Relaxed crystal structures

Gd3CdC (Pm-3m), relaxed in r2SCAN:
{"group": "Pm-3m", "cell": {"a": 4.982}, "sites": [["Gd", "3c", 0, 0.5, 0.5], ["Cd", "1a", 0, 0, 0], ["C", "1b", 0.5, 0.5, 0.5]]}

Sc3GeC (Pm-3m), relaxed in r2SCAN:
{"group": "Pm-3m", "cell": {"a": 4.433}, "sites": [["Sc", "3c", 0, 0.5, 0.5], ["Ge", "1a", 0, 0, 0], ["C", "1b", 0.5, 0.5, 0.5]]}

Sc3PtC (P4/mmm), relaxed in r2SCAN:
{"group": "P4/mmm", "cell": {"a": 3.354, "c": 7.534}, "sites": [["C", "1a", 0, 0, 0], ["Sc", "1c", 0.5, 0.5, 0], ["Sc", "2g", 0, 0, 0.2961], ["Pt", "1d", 0.5, 0.5, 0.5]]}

Hf3PtC (P4/mmm), relaxed in r2SCAN:
{"group": "P4/mmm", "cell": {"a": 3.353, "c": 7.457}, "sites": [["C", "1a", 0, 0, 0], ["Hf", "1c", 0.5, 0.5, 0], ["Hf", "2g", 0, 0, 0.29], ["Pt", "1d", 0.5, 0.5, 0.5]]}

HfPt (Pm-3m), relaxed in r2SCAN:
{"group": "Pm-3m", "cell": {"a": 3.315}, "sites": [["Hf", "1a", 0, 0, 0], ["Pt", "1b", 0.5, 0.5, 0.5]]}
